Relaxed structures from a DFT study of gaseous SbF2Br; name: bromodifluoroantimony

They can include metastable forms and fragments. An ion may have rearranged or come apart. Learned potentials proposed many of the starting structures.

The neutral form of SbF2Br (1 Br, 2 F and 1 Sb atoms, singlet), relaxed in ωB97X-D3(BJ):
4
pbc="F F F"
Sb -0.369 -0.657 -0.313
F -0.341 0.908 -1.381
F -1.215 0.192 1.154
Br 1.925 -0.443 0.54

The cation of SbF2Br (1 Br, 2 F and 1 Sb atoms, charge +1, doublet), relaxed in ωB97X-D3(BJ):
4
pbc="F F F"
Sb -0.546 -0.722 -0.371
F -0.231 0.851 -1.318
F -1.243 0.12 1.129
Br 2.019 -0.249 0.559

The anion of SbF2Br (1 Br, 2 F and 1 Sb atoms, charge -1, doublet), relaxed in ωB97X-D3(BJ):
4
pbc="F F F"
Sb -0.205 -0.371 0.409
F -0.146 1.053 -0.898
F -2.15 0.123 0.681
Br 2.501 -0.806 -0.193
